Relaxed structures: R3m MoS2(0001) on P63/mmc MoSe2(0001)

1 cell of MoS2(0001) on 1 of MoSe2(0001), with [11-20] along [11-20]; the film is strained by +4.2% and +4.2% in the plane and −1.8% along its normal. The learned potential PET-MAD placed the film on the substrate, for up to three pairs of terminations. DFT then relaxed up to 6 Å on each side of the interface, with the rest of the substrate held and the rest of the film rigid, and the same atoms of each slab alone.

The strained slab of R3m MoS2(0001) alone (4 Mo and 8 S atoms), relaxed in r2SCAN+rVV10:
12
Lattice="3.31 0 0 -1.655 2.8665 0 0 0 34.56" pbc="T T F"
S -1.623 2.861 6.666
Mo 0.032 1.906 8.181
S -1.623 2.862 9.694
S 1.687 0.953 12.72
Mo -1.623 2.864 14.239
S 1.686 0.952 15.758
S 0.032 1.908 18.808
Mo 1.687 0.953 20.327
S 0.031 1.907 21.846
S 0.032 0.006 24.861
Mo 0.032 1.915 26.38
S 0.031 0.004 27.898
